Relaxed structures from a DFT study of Ta(NtBu)(NEt2)3 adsorbed on bare cubic TaN(100), distorted

They can include metastable forms and reference structures, such as a clean host or a free molecule. Learned potentials proposed many of the starting structures, and made any amorphous part.

A slab (72 N and 72 Ta atoms), relaxed in r2SCAN+rVV10 with the first 48 atoms held:
144
Lattice="17.5486 0 0 -4.3872 13.1615 0 0 0 22" pbc="T T F"
N 0 0 5
Ta 2.193 0 5
N 4.387 0 5
Ta 6.581 0 5
N 8.774 0 5
Ta 10.968 0 5
N 13.162 0 5
Ta 15.355 0 5
Ta 0 2.194 5
N 2.194 2.194 5
Ta 4.387 2.194 5
N 6.581 2.193 5
Ta 8.774 2.193 5
N 10.968 2.194 5
Ta 13.162 2.194 5
N 15.355 2.193 5
N 0 4.387 5
Ta 2.194 4.387 5
N 4.387 4.387 5
Ta 6.581 4.387 5
N 8.774 4.387 5
Ta 10.968 4.387 5
N 13.161 4.387 5
Ta 15.355 4.387 5
N -2.193 6.581 5
Ta 0 6.581 5
N 2.194 6.581 5
Ta 4.387 6.581 5
N 6.581 6.581 5
Ta 8.774 6.581 5
N 10.968 6.581 5
Ta 13.162 6.581 5
Ta -2.193 8.774 5
N 0 8.774 5
Ta 2.193 8.774 5
N 4.387 8.774 5
Ta 6.581 8.774 5
N 8.774 8.774 5
Ta 10.968 8.774 5
N 13.162 8.774 5
N -2.193 10.968 5
Ta 0 10.968 5
N 2.194 10.968 5
Ta 4.387 10.968 5
N 6.581 10.968 5
Ta 8.774 10.968 5
N 10.968 10.968 5
Ta 13.161 10.968 5
Ta 6.697 2.088 7.105
N 4.503 2.216 7.138
N 0.098 2.346 7.104
N 8.898 2.321 7.149
N 13.321 2.296 7.099
N 6.445 4.247 7.147
N 15.244 4.249 7.109
N 2.013 4.306 7.103
N 10.833 4.287 7.143
Ta 8.657 4.476 7.11
Ta 11.087 6.498 7.111
N 0.182 6.662 7.104
N 4.499 6.719 7.109
N 8.911 6.684 7.144
N 13.3 6.719 7.147
N 2.094 8.621 7.103
N 6.42 8.673 7.099
N 10.842 8.65 7.15
N -2.31 8.752 7.138
Ta 13.044 8.877 7.106
Ta -2.046 10.997 7.13
N 0.187 11.006 7.138
N 4.583 11.058 7.103
N 8.888 11.131 7.101
N 13.315 11.073 7.144
N 6.467 12.998 7.101
N -2.382 13.123 7.138
Ta -0.148 13.132 7.13
N 2.039 13.053 7.144
N 10.771 13.071 7.103
Ta 8.71 0.059 7.219
Ta 17.408 0.109 7.194
Ta 12.996 0.15 7.16
Ta 15.502 2.05 7.158
Ta 11.072 2.093 7.196
Ta -0.166 4.537 7.156
Ta 4.269 4.464 7.188
Ta 13.099 4.459 7.234
Ta 2.36 6.432 7.156
Ta -2.074 6.504 7.188
Ta 6.645 6.509 7.232
Ta 4.239 8.917 7.159
Ta 8.669 8.877 7.196
Ta 6.746 10.819 7.16
Ta 2.333 10.858 7.195
Ta 11.032 10.909 7.221
Ta 2.24 2.149 7.25
Ta -0.047 8.819 7.251
Ta 10.841 0.028 9.219
Ta 2.181 0.16 9.247
Ta 8.787 2.013 9.245
Ta 0.134 2.171 9.23
Ta 4.21 2.181 9.237
Ta 13.128 2.35 9.221
Ta 2.226 4.231 9.225
Ta 11.138 4.386 9.241
Ta 15.199 4.418 9.228
Ta 6.579 4.556 9.245
Ta 13.164 6.413 9.245
Ta 4.544 6.55 9.227
Ta 8.605 6.583 9.241
Ta -0.03 6.737 9.225
Ta 6.613 8.619 9.221
Ta -2.014 8.786 9.237
Ta 2.064 8.798 9.229
Ta 10.955 8.956 9.245
Ta 0.012 10.808 9.247
Ta 8.9 10.941 9.219
Ta 12.979 10.986 9.238
Ta 4.372 11.108 9.22
Ta 10.984 13.023 9.22
Ta 2.377 13.143 9.238
N 6.595 2.175 9.335
N 8.768 4.393 9.347
N 10.975 6.576 9.348
N 13.148 8.793 9.336
N 13.133 0.033 9.368
N 15.372 2.183 9.364
N -0.024 4.42 9.351
N 2.218 6.547 9.353
N 4.371 8.785 9.366
N 6.608 10.936 9.369
N -2.201 10.976 9.359
N 0.008 13.154 9.359
N 10.944 2.22 9.543
N 4.413 4.349 9.529
N 15.331 6.619 9.529
N 8.798 8.749 9.545
N 2.186 10.982 9.546
N -4.379 13.147 9.545
N 2.17 2.201 9.929
N 13.171 4.382 9.939
N 6.572 6.587 9.938
N 0.027 8.768 9.926
N 10.938 10.992 9.916
N 4.416 13.139 9.919

The free adsorbate (16 C, 39 H, 4 N and 1 Ta atoms), relaxed in r2SCAN+rVV10:
60
pbc="F F F"
Ta 0.085 0.086 0.162
C -3.717 -1.131 0.141
C -3.053 0.062 0.839
C -3.698 1.365 0.349
C -3.243 -0.061 2.355
N -1.653 0.076 0.529
H -3.555 -1.075 -0.937
H -4.793 -1.144 0.332
H -3.291 -2.067 0.505
H -4.766 1.38 0.578
H -3.572 1.467 -0.731
H -3.227 2.222 0.833
H -2.807 0.803 2.861
H -2.749 -0.962 2.725
H -4.304 -0.112 2.612
C 1.361 1.5 3.893
C 0.642 0.337 3.216
N 1.123 0.054 1.87
C 2.516 -0.369 1.786
C 2.82 -1.673 2.517
H 1.305 2.396 3.27
H 2.414 1.28 4.078
H 0.898 1.72 4.857
H -0.421 0.566 3.137
H 0.719 -0.556 3.852
H 3.188 0.422 2.146
H 2.771 -0.504 0.726
H 2.705 -1.563 3.596
H 3.848 -1.988 2.326
H 2.144 -2.461 2.181
C 2.67 -2.667 -1.389
C 1.737 -1.502 -1.704
N 0.481 -1.518 -0.964
C -0.429 -2.597 -1.324
C -1.071 -2.428 -2.697
H 3.619 -2.549 -1.916
H 2.239 -3.62 -1.698
H 2.871 -2.721 -0.318
H 1.554 -1.458 -2.788
H 2.263 -0.565 -1.472
H 0.091 -3.563 -1.279
H -1.212 -2.632 -0.566
H -1.775 -3.24 -2.894
H -1.614 -1.482 -2.742
H -0.331 -2.432 -3.5
C -1.169 2.07 -2.733
C -0.553 2.649 -1.464
N 0.442 1.768 -0.856
C 1.817 2.227 -0.99
C 2.329 2.285 -2.427
H -0.407 1.875 -3.49
H -1.914 2.751 -3.153
H -1.663 1.124 -2.503
H -1.35 2.842 -0.742
H -0.089 3.619 -1.685
H 1.927 3.22 -0.528
H 2.468 1.563 -0.405
H 3.372 2.61 -2.45
H 2.257 1.308 -2.907
H 1.748 2.993 -3.021

A slab (16 C, 39 H, 76 N and 73 Ta atoms), relaxed in rev-vdW-DF2 with the first 48 atoms held:
204
Lattice="17.6118 0 0 -4.4029 13.2088 0 0 0 29.1044" pbc="T T F"
N 0 0 5.018
Ta 2.201 0 5.018
N 4.403 0 5.018
Ta 6.605 0 5.018
N 8.806 0 5.018
Ta 11.008 0 5.018
N 13.209 0 5.018
Ta 15.41 0 5.018
Ta 0 2.202 5.018
N 2.202 2.202 5.018
Ta 4.403 2.202 5.018
N 6.605 2.201 5.018
Ta 8.806 2.201 5.018
N 11.008 2.202 5.018
Ta 13.209 2.202 5.018
N 15.41 2.201 5.018
N 0 4.403 5.018
Ta 2.202 4.403 5.018
N 4.403 4.403 5.018
Ta 6.605 4.403 5.018
N 8.806 4.403 5.018
Ta 11.008 4.403 5.018
N 13.208 4.403 5.018
Ta 15.41 4.403 5.018
N -2.201 6.605 5.018
Ta 0 6.605 5.018
N 2.202 6.605 5.018
Ta 4.403 6.605 5.018
N 6.605 6.605 5.018
Ta 8.806 6.605 5.018
N 11.008 6.605 5.018
Ta 13.209 6.605 5.018
Ta -2.201 8.806 5.018
N 0 8.806 5.018
Ta 2.201 8.806 5.018
N 4.403 8.806 5.018
Ta 6.605 8.806 5.018
N 8.806 8.806 5.018
Ta 11.008 8.806 5.018
N 13.209 8.806 5.018
N -2.201 11.008 5.018
Ta 0 11.008 5.018
N 2.202 11.008 5.018
Ta 4.403 11.008 5.018
N 6.605 11.008 5.018
Ta 8.806 11.008 5.018
N 11.007 11.008 5.018
Ta 13.208 11.008 5.018
N 4.534 2.308 7.126
N 8.924 2.331 7.141
N 2.078 4.319 7.125
N 10.877 4.305 7.145
N 15.294 4.271 7.145
N 0.16 6.706 7.131
N 4.54 6.717 7.12
N 13.344 6.726 7.15
N -2.345 8.707 7.143
N 6.456 8.714 7.148
N 0.118 11.14 7.134
N 13.366 11.106 7.117
N -2.313 13.087 7.147
N 2.059 13.13 7.145
N 10.884 13.095 7.12
Ta 4.256 0.112 7.226
Ta 8.723 0.077 7.215
Ta 13.103 0.096 7.18
Ta 17.544 0.105 7.209
Ta 6.746 2.094 7.163
Ta 15.555 2.081 7.166
N 0.1 2.317 7.186
N 13.35 2.303 7.16
N 6.481 4.28 7.159
Ta -0.089 4.48 7.206
Ta 8.69 4.508 7.165
Ta 13.124 4.48 7.234
Ta -2.104 6.531 7.243
Ta 2.342 6.493 7.176
Ta 6.697 6.54 7.243
Ta 11.147 6.493 7.171
N 8.97 6.7 7.163
N 2.071 8.688 7.155
N 10.882 8.675 7.168
Ta -0.095 8.888 7.22
Ta 4.275 8.897 7.166
Ta 8.719 8.877 7.243
Ta 13.09 8.902 7.189
Ta -2.059 10.901 7.17
Ta 6.744 10.896 7.165
Ta 2.278 10.955 7.242
N 4.559 11.097 7.166
N 8.94 11.124 7.152
N 6.499 13.072 7.166
Ta 11.089 2.129 7.255
Ta 2.234 2.154 7.299
Ta 4.282 4.484 7.268
Ta 11.1 10.918 7.256
Ta 4.4 2.191 9.237
Ta 15.395 4.525 9.249
Ta -0.095 6.616 9.244
Ta 4.509 6.592 9.238
Ta -2.154 8.725 9.245
Ta 13.092 10.957 9.228
Ta 11.021 13.121 9.22
Ta 11.002 0.123 9.283
Ta 8.888 2.16 9.255
Ta 13.055 2.213 9.274
N 15.434 2.181 9.318
Ta 11.045 4.319 9.264
Ta 6.62 4.56 9.274
N 2.205 6.622 9.333
Ta 8.7 6.628 9.279
Ta 13.255 6.559 9.257
Ta 6.672 8.741 9.265
Ta 10.971 8.882 9.28
Ta 2.187 8.972 9.268
Ta 8.845 10.935 9.262
N -2.197 10.99 9.343
Ta 0.121 10.989 9.259
Ta 4.272 11.023 9.283
Ta 2.238 13.085 9.266
Ta 2.165 0.065 9.427
N 6.637 2.193 9.374
Ta 2.247 4.374 9.444
N 11.014 6.579 9.408
N 4.402 8.83 9.446
N 6.609 10.993 9.394
N 13.197 0.001 9.474
N -0.021 4.428 9.474
N 8.808 4.418 9.465
N 13.196 8.779 9.476
N 0.025 13.206 9.497
N 13.18 13.159 9.472
Ta 0.108 2.205 9.562
N 4.475 4.393 9.557
N 13.226 4.375 9.605
N 0.017 8.8 9.578
N 4.421 13.194 9.595
N 8.826 8.783 9.666
N 10.965 11.008 9.742
N 10.976 2.218 9.824
N 6.603 6.642 9.826
N 15.379 6.635 9.755
N 2.2 11.023 9.906
N 2.478 2.196 10.088
H 3.68 6.917 11.387
H 15.229 0.888 11.538
H 15.014 3.335 11.456
H -0.252 6.452 11.505
H 12.908 10.779 11.49
H -0.974 11.447 11.595
N 0.036 2.199 11.71
N 2.253 4.472 11.743
H 1.414 7.138 11.677
H -2.943 10.445 11.705
N -2.339 13.078 11.735
H 4.35 4.398 11.841
H 13.207 13.025 11.862
Ta 1.979 2.125 11.954
H -0.262 12.994 12.041
C 13.805 10.976 12.124
H 4.887 2.163 12.213
C 0.657 6.507 12.152
C -1.138 12.358 12.226
H -1.469 4.452 12.294
C -3.575 12.485 12.314
C 15.593 3.506 12.379
H 0.285 4.43 12.434
C 3.534 4.921 12.352
C 3.85 6.416 12.363
C 1.144 5.095 12.511
C 15.561 1.052 12.578
H 4.903 6.569 12.646
C 16.491 2.28 12.657
H 16.025 0.135 12.96
H 0.284 7.036 13.045
H 3.223 6.981 13.07
H 13.535 10.48 13.071
H 14.649 1.238 13.166
H 14.854 3.626 13.188
C 4.717 2.214 13.309
H 3.539 4.592 13.404
H -3.596 12.705 13.397
N 3.265 2.092 13.547
H 5.077 3.217 13.605
H 1.444 5.099 13.578
H 5.407 0.157 13.696
H 6.67 1.403 13.671
C -1.158 11.886 13.678
H -1.9 11.095 13.852
H -0.173 11.461 13.923
C 5.635 1.19 13.981
C -0.601 2.354 14.102
H -0.041 1.439 14.347
H 0.05 3.227 14.261
H -1.357 12.708 14.376
H 16.171 2.426 14.81
H 1.843 1.766 15.045
C 2.909 2.025 14.964
H 5.601 1.262 15.078
H 2.556 4.138 15.405
H 3.452 1.193 15.453
H 4.224 3.606 15.726
C 3.168 3.301 15.771
H 2.917 3.132 16.829

A slab (16 C, 39 H, 76 N and 73 Ta atoms), relaxed in vdW-DF2 with the first 48 atoms held:
204
Lattice="18.061 0 0 -4.5152 13.5458 0 0 0 29.8468" pbc="T T F"
N 0 0 5.146
Ta 2.257 0 5.146
N 4.515 0 5.146
Ta 6.773 0 5.146
N 9.03 0 5.146
Ta 11.288 0 5.146
N 13.546 0 5.146
Ta 15.803 0 5.146
Ta 0 2.258 5.146
N 2.258 2.258 5.146
Ta 4.515 2.258 5.146
N 6.773 2.257 5.146
Ta 9.03 2.257 5.146
N 11.288 2.258 5.146
Ta 13.546 2.258 5.146
N 15.803 2.257 5.146
N 0 4.515 5.146
Ta 2.258 4.515 5.146
N 4.515 4.515 5.146
Ta 6.773 4.515 5.146
N 9.03 4.515 5.146
Ta 11.288 4.515 5.146
N 13.545 4.515 5.146
Ta 15.803 4.515 5.146
N -2.257 6.773 5.146
Ta 0 6.773 5.146
N 2.258 6.773 5.146
Ta 4.515 6.773 5.146
N 6.773 6.773 5.146
Ta 9.03 6.773 5.146
N 11.288 6.773 5.146
Ta 13.546 6.773 5.146
Ta -2.257 9.03 5.146
N 0 9.03 5.146
Ta 2.257 9.03 5.146
N 4.515 9.03 5.146
Ta 6.773 9.03 5.146
N 9.03 9.03 5.146
Ta 11.288 9.03 5.146
N 13.546 9.03 5.146
N -2.257 11.288 5.146
Ta 0 11.288 5.146
N 2.258 11.288 5.146
Ta 4.515 11.288 5.146
N 6.773 11.288 5.146
Ta 9.03 11.288 5.146
N 11.288 11.288 5.146
Ta 13.545 11.288 5.146
N 2.064 0.052 7.309
Ta 6.925 2.139 7.299
N 4.581 2.243 7.313
N 13.718 2.371 7.311
N 2.117 4.376 7.315
N 15.723 4.401 7.325
Ta 8.919 4.623 7.315
N 0.226 6.825 7.309
Ta 11.453 6.848 7.333
N 4.626 6.905 7.319
N 2.19 8.849 7.316
N 6.597 8.929 7.308
N -2.357 9.042 7.342
Ta 13.409 8.985 7.329
N 0.186 11.271 7.342
N 13.654 11.318 7.323
Ta -2.102 11.406 7.346
N 4.714 11.386 7.319
N 9.105 11.473 7.319
N 6.683 13.392 7.329
N 11.081 13.483 7.313
Ta 17.907 0.137 7.38
Ta 13.37 0.193 7.376
Ta 15.988 2.112 7.369
Ta 11.413 2.176 7.41
N 0.104 2.38 7.397
N 9.166 2.419 7.387
N 6.659 4.349 7.382
N 11.198 4.508 7.353
Ta -0.116 4.632 7.388
Ta 2.447 6.553 7.378
Ta -2.08 6.68 7.41
N 13.756 6.821 7.371
N 9.199 6.893 7.367
N 11.121 9.009 7.395
Ta 4.367 9.2 7.378
Ta 8.901 9.151 7.416
Ta 6.936 11.121 7.375
Ta 2.415 11.168 7.406
N 2.105 13.426 7.375
Ta -0.175 13.455 7.388
Ta 8.989 0.049 7.468
Ta 4.387 4.571 7.45
Ta 13.511 4.572 7.51
Ta 6.842 6.717 7.464
Ta -0.018 9.023 7.478
Ta 11.292 11.257 7.475
Ta 2.248 2.229 7.658
Ta 11.118 0.032 9.534
Ta 4.482 2.216 9.503
Ta 13.487 2.457 9.529
Ta 11.475 4.545 9.54
Ta 15.621 4.561 9.519
Ta 4.754 6.754 9.507
Ta 8.857 6.795 9.541
Ta -0.034 6.939 9.507
Ta 6.815 8.844 9.534
Ta -2.025 9.051 9.515
Ta 2.093 9.052 9.527
Ta 0.049 11.087 9.527
Ta 9.181 11.265 9.543
Ta 13.3 11.267 9.473
Ta 4.517 11.465 9.54
Ta 11.283 13.328 9.511
Ta 2.464 13.496 9.547
N 13.527 0.04 9.599
Ta 9.026 2.027 9.555
N 6.808 2.204 9.581
N 15.849 2.282 9.554
N -0.031 4.544 9.624
N 9.028 4.57 9.594
Ta 6.817 4.753 9.559
Ta 13.54 6.589 9.57
N 2.269 6.742 9.562
N 11.302 6.777 9.61
N 4.52 9.013 9.589
N 13.507 9.054 9.585
Ta 11.256 9.242 9.575
N -2.243 11.281 9.577
N 6.795 11.289 9.604
N 0.078 13.507 9.633
Ta 2.257 0.07 9.735
N 13.53 13.498 9.717
N 11.253 2.307 9.791
Ta 2.302 4.424 9.764
N 4.621 4.473 9.789
N 15.772 6.841 9.779
N 9.049 9.022 9.831
N 2.271 11.278 9.817
Ta 0.16 2.268 9.915
N 13.546 4.518 10.276
N 6.807 6.792 10.316
N 0.032 9.024 10.271
N 11.257 11.297 10.315
N 4.539 13.52 10.289
N 2.681 2.206 10.556
H 14.421 10.805 11.664
H 15.662 0.974 11.845
H -0.119 6.446 11.785
H 3.72 7.099 11.794
H 15.709 3.532 11.904
H -0.873 11.783 12.027
N 0.115 2.204 12.101
N 2.328 4.577 12.144
N -2.269 13.394 12.145
H 4.44 4.621 12.203
H 1.357 7.295 12.318
H -4.336 13.131 12.286
H -0.164 13.361 12.287
Ta 2.09 2.156 12.398
C 0.621 6.55 12.595
C -0.994 12.724 12.592
C 3.619 5.093 12.735
C -3.582 11.169 12.691
H 5.023 2.64 12.821
C 3.876 6.615 12.765
C -3.464 12.706 12.766
C 16.06 0.978 12.863
C 16.106 3.469 12.918
H 0.375 4.471 12.913
C 1.2 5.166 12.952
H 16.555 0.029 13.055
C 16.995 2.202 13.072
H 4.912 6.79 13.067
H -1.433 4.395 13.15
H -2.752 10.634 13.152
H 13.557 10.87 13.2
H 0.042 6.94 13.44
H 15.203 1.05 13.538
H 3.228 7.136 13.474
H 15.243 3.398 13.587
H 5.783 0.477 13.749
H 3.661 4.761 13.774
H -3.512 12.979 13.829
C 4.828 2.457 13.882
N 3.361 2.184 14.04
H 1.532 5.204 13.999
C -0.849 12.368 14.088
H 6.835 1.79 14.264
H 0.161 11.982 14.251
C 5.826 1.378 14.357
H 5.083 3.389 14.4
H -1.545 11.594 14.407
C -0.551 2.154 14.533
H 0.003 1.232 14.722
H -0.986 13.232 14.729
H 0.09 3.009 14.761
H 16.668 2.179 15.23
H 5.681 1.1 15.403
H 1.972 1.575 15.5
C 2.949 2.059 15.461
H 2.126 4.058 15.824
H 3.634 1.385 15.99
C 2.877 3.388 16.248
H 3.836 3.909 16.25
H 2.605 3.186 17.288

A slab (72 N and 72 Ta atoms), relaxed in rev-vdW-DF2 with the first 48 atoms held:
144
Lattice="17.6118 0 0 -4.4029 13.2088 0 0 0 29.1044" pbc="T T F"
N 0 0 5.018
Ta 2.201 0 5.018
N 4.403 0 5.018
Ta 6.605 0 5.018
N 8.806 0 5.018
Ta 11.008 0 5.018
N 13.209 0 5.018
Ta 15.41 0 5.018
Ta 0 2.202 5.018
N 2.202 2.202 5.018
Ta 4.403 2.202 5.018
N 6.605 2.201 5.018
Ta 8.806 2.201 5.018
N 11.008 2.202 5.018
Ta 13.209 2.202 5.018
N 15.41 2.201 5.018
N 0 4.403 5.018
Ta 2.202 4.403 5.018
N 4.403 4.403 5.018
Ta 6.605 4.403 5.018
N 8.806 4.403 5.018
Ta 11.008 4.403 5.018
N 13.208 4.403 5.018
Ta 15.41 4.403 5.018
N -2.201 6.605 5.018
Ta 0 6.605 5.018
N 2.202 6.605 5.018
Ta 4.403 6.605 5.018
N 6.605 6.605 5.018
Ta 8.806 6.605 5.018
N 11.008 6.605 5.018
Ta 13.209 6.605 5.018
Ta -2.201 8.806 5.018
N 0 8.806 5.018
Ta 2.201 8.806 5.018
N 4.403 8.806 5.018
Ta 6.605 8.806 5.018
N 8.806 8.806 5.018
Ta 11.008 8.806 5.018
N 13.209 8.806 5.018
N -2.201 11.008 5.018
Ta 0 11.008 5.018
N 2.202 11.008 5.018
Ta 4.403 11.008 5.018
N 6.605 11.008 5.018
Ta 8.806 11.008 5.018
N 11.007 11.008 5.018
Ta 13.208 11.008 5.018
N 0.12 2.341 7.149
N 13.364 2.301 7.147
N 2.045 4.303 7.147
N 15.29 4.263 7.149
N 0.156 6.704 7.147
N 4.523 6.744 7.149
N 2.081 8.666 7.149
N 6.449 8.706 7.147
N 4.558 11.107 7.147
N 8.926 11.146 7.149
N 6.484 13.069 7.149
N 10.852 13.109 7.147
Ta 4.29 0.089 7.157
Ta 13.066 0.124 7.176
Ta 17.512 0.088 7.236
Ta 6.717 2.112 7.157
Ta 11.107 2.113 7.236
Ta 15.552 2.076 7.176
N 4.537 2.301 7.168
N 8.93 2.32 7.168
N 6.48 4.284 7.168
N 10.873 4.303 7.169
Ta -0.142 4.528 7.177
Ta 4.303 4.491 7.236
Ta 8.693 4.492 7.156
Ta -2.102 6.516 7.236
Ta 2.344 6.479 7.176
Ta 11.12 6.515 7.157
N 8.94 6.704 7.168
N 13.333 6.723 7.168
N -2.336 8.706 7.168
N 10.883 8.687 7.168
Ta 4.261 8.931 7.176
Ta 8.706 8.894 7.236
Ta 13.096 8.895 7.157
Ta -2.089 10.918 7.156
Ta 2.301 10.919 7.236
Ta 6.746 10.883 7.177
N 0.124 11.126 7.168
N 13.343 11.107 7.168
N -2.326 13.09 7.168
N 2.067 13.109 7.168
Ta 8.731 0.067 7.26
Ta 2.276 2.134 7.26
Ta 13.134 4.47 7.26
Ta 6.679 6.537 7.26
Ta -0.075 8.873 7.26
Ta 11.082 10.94 7.26
Ta 10.927 0.041 9.265
Ta 2.189 0.132 9.277
Ta 8.818 2.07 9.277
Ta 0.08 2.16 9.265
Ta 4.27 2.211 9.275
Ta 13.162 2.286 9.263
Ta 2.248 4.318 9.263
Ta 11.14 4.393 9.275
Ta 15.33 4.444 9.265
Ta 6.592 4.535 9.277
Ta 13.221 6.472 9.277
Ta 4.483 6.563 9.265
Ta 8.673 6.614 9.275
Ta -0.046 6.689 9.263
Ta 6.651 8.721 9.263
Ta -2.069 8.796 9.275
Ta 2.122 8.847 9.265
Ta 10.995 8.938 9.277
Ta 0.012 10.875 9.277
Ta 8.886 10.966 9.265
Ta 13.076 11.017 9.275
Ta 4.356 11.092 9.263
Ta 11.054 13.124 9.263
Ta 2.334 13.199 9.275
N 4.404 0 9.407
N 13.186 0.026 9.423
N 6.604 2.201 9.407
N 15.433 2.175 9.423
N -0.023 4.428 9.424
N 8.806 4.404 9.407
N 2.224 6.578 9.424
N 11.007 6.604 9.407
N 4.38 8.832 9.424
N 13.209 8.806 9.407
N -2.202 11.006 9.407
N 6.627 10.982 9.424
N 10.986 2.223 9.612
N 4.424 4.382 9.611
N 15.389 6.625 9.611
N 8.827 8.785 9.612
N 2.18 11.028 9.612
N -4.382 13.187 9.611
N 2.173 2.228 9.802
N 13.237 4.377 9.802
N 6.576 6.631 9.802
N 0.028 8.78 9.802
N 10.979 11.034 9.802
N 4.431 13.183 9.802

A slab (72 N and 72 Ta atoms), relaxed in vdW-DF2 with the first 48 atoms held:
144
Lattice="18.061 0 0 -4.5152 13.5458 0 0 0 29.8468" pbc="T T F"
N 0 0 5.146
Ta 2.257 0 5.146
N 4.515 0 5.146
Ta 6.773 0 5.146
N 9.03 0 5.146
Ta 11.288 0 5.146
N 13.546 0 5.146
Ta 15.803 0 5.146
Ta 0 2.258 5.146
N 2.258 2.258 5.146
Ta 4.515 2.258 5.146
N 6.773 2.257 5.146
Ta 9.03 2.257 5.146
N 11.288 2.258 5.146
Ta 13.546 2.258 5.146
N 15.803 2.257 5.146
N 0 4.515 5.146
Ta 2.258 4.515 5.146
N 4.515 4.515 5.146
Ta 6.773 4.515 5.146
N 9.03 4.515 5.146
Ta 11.288 4.515 5.146
N 13.545 4.515 5.146
Ta 15.803 4.515 5.146
N -2.257 6.773 5.146
Ta 0 6.773 5.146
N 2.258 6.773 5.146
Ta 4.515 6.773 5.146
N 6.773 6.773 5.146
Ta 9.03 6.773 5.146
N 11.288 6.773 5.146
Ta 13.546 6.773 5.146
Ta -2.257 9.03 5.146
N 0 9.03 5.146
Ta 2.257 9.03 5.146
N 4.515 9.03 5.146
Ta 6.773 9.03 5.146
N 9.03 9.03 5.146
Ta 11.288 9.03 5.146
N 13.546 9.03 5.146
N -2.257 11.288 5.146
Ta 0 11.288 5.146
N 2.258 11.288 5.146
Ta 4.515 11.288 5.146
N 6.773 11.288 5.146
Ta 9.03 11.288 5.146
N 11.288 11.288 5.146
Ta 13.545 11.288 5.146
Ta 6.917 2.306 7.333
N 0.086 2.408 7.336
N 13.735 2.354 7.323
N 2.068 4.418 7.323
N 15.717 4.364 7.336
Ta 8.887 4.467 7.333
Ta 11.432 6.822 7.333
N 0.189 6.87 7.323
N 4.602 6.924 7.336
N 2.171 8.879 7.336
N 6.583 8.933 7.323
Ta 13.402 8.982 7.333
Ta -2.114 11.337 7.333
N 4.704 11.385 7.323
N 9.117 11.439 7.336
N 6.686 13.395 7.336
N 11.099 13.449 7.323
Ta -0.144 13.497 7.333
Ta 17.908 0.106 7.407
Ta 13.381 0.176 7.375
Ta 15.968 2.082 7.375
Ta 11.441 2.152 7.407
N 4.622 2.286 7.356
N 9.209 2.3 7.388
N 6.595 4.473 7.388
N 11.182 4.487 7.356
Ta 4.362 4.621 7.407
Ta -0.165 4.691 7.375
Ta 2.422 6.597 7.375
Ta -2.104 6.667 7.407
N 9.137 6.802 7.356
N 13.724 6.814 7.387
N -2.364 9.002 7.356
N 11.11 8.989 7.387
Ta 8.877 9.136 7.407
Ta 4.351 9.206 7.375
Ta 6.937 11.112 7.375
Ta 2.411 11.182 7.407
N 0.178 11.329 7.388
N 13.652 11.317 7.356
N -2.436 13.505 7.387
N 2.151 13.517 7.356
Ta 9.005 0.04 7.514
Ta 2.283 2.218 7.514
Ta 13.52 4.555 7.514
Ta 6.798 6.733 7.513
Ta -0.025 9.07 7.514
Ta 11.313 11.248 7.513
Ta 6.983 0.01 9.543
Ta 4.305 2.247 9.543
Ta 13.526 2.456 9.549
Ta 2.277 4.318 9.549
Ta 11.498 4.526 9.543
Ta 8.82 6.763 9.543
Ta -0.02 6.971 9.549
Ta 6.793 8.833 9.549
Ta -2.048 9.041 9.543
Ta 13.335 11.278 9.543
Ta 4.495 11.486 9.549
Ta 11.308 13.348 9.549
N 4.492 0.02 9.601
Ta 11.111 0.026 9.554
N 13.536 0.003 9.59
Ta 2.252 0.204 9.578
Ta 9.037 2.053 9.578
Ta 0.178 2.231 9.554
N 6.797 2.238 9.601
N 15.812 2.255 9.59
N -0.009 4.518 9.59
N 9.007 4.535 9.601
Ta 15.626 4.541 9.554
Ta 6.767 4.719 9.578
Ta 13.552 6.569 9.578
Ta 4.693 6.746 9.554
N 2.267 6.77 9.59
N 11.312 6.753 9.602
N 4.506 9.033 9.591
Ta 2.08 9.057 9.554
N 13.523 9.051 9.601
Ta 11.282 9.234 9.578
Ta 0.006 11.084 9.578
N -2.234 11.268 9.601
N 6.782 11.285 9.591
Ta 9.208 11.262 9.554
N 11.273 2.292 9.791
N 4.531 4.48 9.791
N 15.788 6.808 9.791
N 9.046 8.996 9.791
N 2.243 11.323 9.791
N -4.5 13.511 9.791
N 2.242 2.267 10.302
N 13.562 4.506 10.302
N 6.757 6.783 10.303
N 0.017 9.021 10.303
N 11.272 11.298 10.302
N 4.532 13.536 10.302
